Relaxed structures from a DFT study of Au on Ga's site in GaN (P63mc)

They can include metastable forms, forms that only their symmetry keeps from distorting, and reference structures, such as a clean host or a free molecule. Many lattices were held, and may come from another functional. Learned potentials proposed many of the starting structures, and made any amorphous part.

A supercell with the defect (1 Au, 77 Ga and 78 N atoms, charge -2), relaxed in r2SCAN:
156
Lattice="11.1438 -2.7574 5.1846 -1.592 -8.2721 10.3692 6.3679 -5.5148 -10.3692" pbc="T T T"
N 7.967 -6.441 -8.409
Ga 6.366 -7.337 -7.779
N 9.539 -7.361 -5.822
N 6.362 -7.347 -5.824
N 12.69 -7.348 -5.819
N 4.738 -4.618 -5.769
Ga 6.376 -9.186 -5.195
Ga 4.769 -6.444 -5.162
Ga 7.957 -6.443 -5.165
Ga 11.126 -6.436 -5.183
N 6.387 -9.188 -3.262
N 9.557 -9.191 -3.23
N 12.735 -9.192 -3.232
N 15.91 -9.198 -3.227
N 4.775 -6.449 -3.211
N 7.956 -6.442 -3.215
N 11.134 -6.435 -3.228
N 3.179 -3.675 -3.213
N 6.365 -3.678 -3.248
Ga 4.777 -10.101 -2.606
Ga 7.956 -10.113 -2.593
Ga 11.146 -10.11 -2.591
Ga 14.329 -10.111 -2.596
Ga 6.366 -7.371 -2.568
Ga 9.547 -7.356 -2.584
Ga 12.732 -7.352 -2.593
Ga 15.902 -7.363 -2.561
Ga 4.78 -4.599 -2.597
Ga 7.952 -4.593 -2.603
N 4.781 -9.832 -0.759
N 11.148 -4.6 -0.65
N 7.973 -10.107 -0.641
N 11.152 -10.105 -0.636
N 14.325 -10.113 -0.642
N 12.731 -7.351 -0.635
N 3.155 -7.32 -0.627
N 6.402 -7.323 -0.623
N 9.558 -7.35 -0.631
N 4.788 -4.608 -0.639
N 7.968 -4.582 -0.648
N 3.201 -1.879 -0.624
Ga 7.954 -11.956 0
Ga 14.331 -11.95 -0.01
Ga 11.164 -11.947 0.006
Ga 3.195 -9.197 -0.005
Ga 6.365 -9.199 0.003
Ga 9.551 -9.193 0.003
Ga 12.741 -9.188 0.006
Ga 4.78 -6.451 -0.006
Ga 7.97 -6.415 0.005
Ga 11.146 -6.433 0.005
Ga 14.319 -6.432 0.021
Ga 3.197 -3.694 0
Ga 6.372 -3.678 0.001
Ga 1.595 -0.908 -0.002
Au 4.776 -11.923 0.173
N 14.313 -11.945 1.923
N 9.557 -3.691 1.922
N 9.553 -14.707 1.954
N 7.97 -11.953 1.963
N 11.149 -11.944 1.959
N 3.183 -9.181 1.958
N 6.371 -9.183 1.965
N 9.549 -9.193 1.959
N 12.736 -9.19 1.958
N 1.586 -6.428 1.956
N 4.778 -6.435 1.954
N 7.965 -6.427 1.959
N 11.143 -6.437 1.957
N 3.191 -3.684 1.955
N 6.374 -3.675 1.956
N 4.773 -11.952 2.356
Ga 6.381 -12.877 2.621
Ga 9.556 -12.867 2.591
Ga 12.743 -12.872 2.591
Ga 4.775 -10.095 2.621
Ga 7.95 -10.118 2.593
Ga 11.143 -10.11 2.595
Ga 14.326 -10.125 2.611
Ga 3.182 -7.352 2.588
Ga 6.373 -7.352 2.592
Ga 9.551 -7.352 2.595
Ga 12.734 -7.352 2.603
Ga 1.592 -4.589 2.586
Ga 4.783 -4.598 2.593
Ga 7.973 -4.586 2.606
Ga 11.144 -4.587 2.591
Ga 3.185 -1.841 2.59
Ga 6.376 -1.831 2.6
N 14.098 -15.756 4.43
N 12.731 -12.866 4.542
N 1.597 -10.113 4.545
N 11.137 -10.11 4.549
N 6.363 -7.361 4.549
N 9.551 -7.358 4.549
N 3.181 -7.347 4.541
N 1.596 -4.591 4.531
N 4.776 -4.599 4.547
N 11.142 -4.599 4.542
N 6.4 -12.888 4.598
N 9.554 -12.867 4.55
N 4.77 -10.073 4.598
N 7.955 -10.112 4.553
N 12.727 -7.346 4.554
N 7.945 -4.633 4.553
Ga 4.771 -11.951 5.134
Ga 12.742 -14.715 5.181
Ga 7.967 -11.951 5.198
Ga 11.152 -11.955 5.182
Ga 3.176 -9.18 5.204
Ga 6.365 -9.19 5.201
Ga 9.547 -9.194 5.185
Ga 12.725 -9.181 5.187
Ga 1.593 -6.426 5.175
Ga 4.774 -6.436 5.185
Ga 7.951 -6.445 5.185
Ga 11.14 -6.421 5.183
Ga 3.187 -3.68 5.184
Ga 6.377 -3.671 5.176
Ga 9.55 -3.663 5.181
N 12.723 -14.711 7.144
N 11.149 -11.952 7.137
N 7.966 -11.944 7.15
N 9.553 -9.19 7.136
N 1.605 -6.421 7.109
N 4.775 -6.434 7.137
N 7.958 -6.44 7.139
N 11.143 -6.427 7.137
N 3.171 -9.184 7.156
N 6.37 -9.191 7.151
Ga 9.555 -12.87 7.774
Ga 12.75 -12.875 7.773
Ga 1.578 -10.103 7.801
Ga 4.767 -10.116 7.77
Ga 7.962 -10.107 7.781
Ga 11.145 -10.113 7.772
Ga 0.008 -7.356 7.768
Ga 6.365 -7.352 7.777
Ga 3.174 -7.343 7.796
Ga 9.554 -7.349 7.772
N 0.234 -7.486 9.617
N 4.776 -10.115 9.723
N 7.964 -10.105 9.726
N 11.146 -10.112 9.721
N 6.38 -7.35 9.719
N 9.56 -7.35 9.719
N 3.232 -7.345 9.742
Ga 11.147 -11.955 10.36
Ga 7.966 -11.947 10.357
Ga 3.179 -9.188 10.366
Ga 6.362 -9.188 10.357
Ga 9.556 -9.189 10.369
N 11.14 -11.965 12.294
N 6.354 -9.18 12.291
N 9.553 -9.19 12.305
Ga 7.952 -10.113 12.949
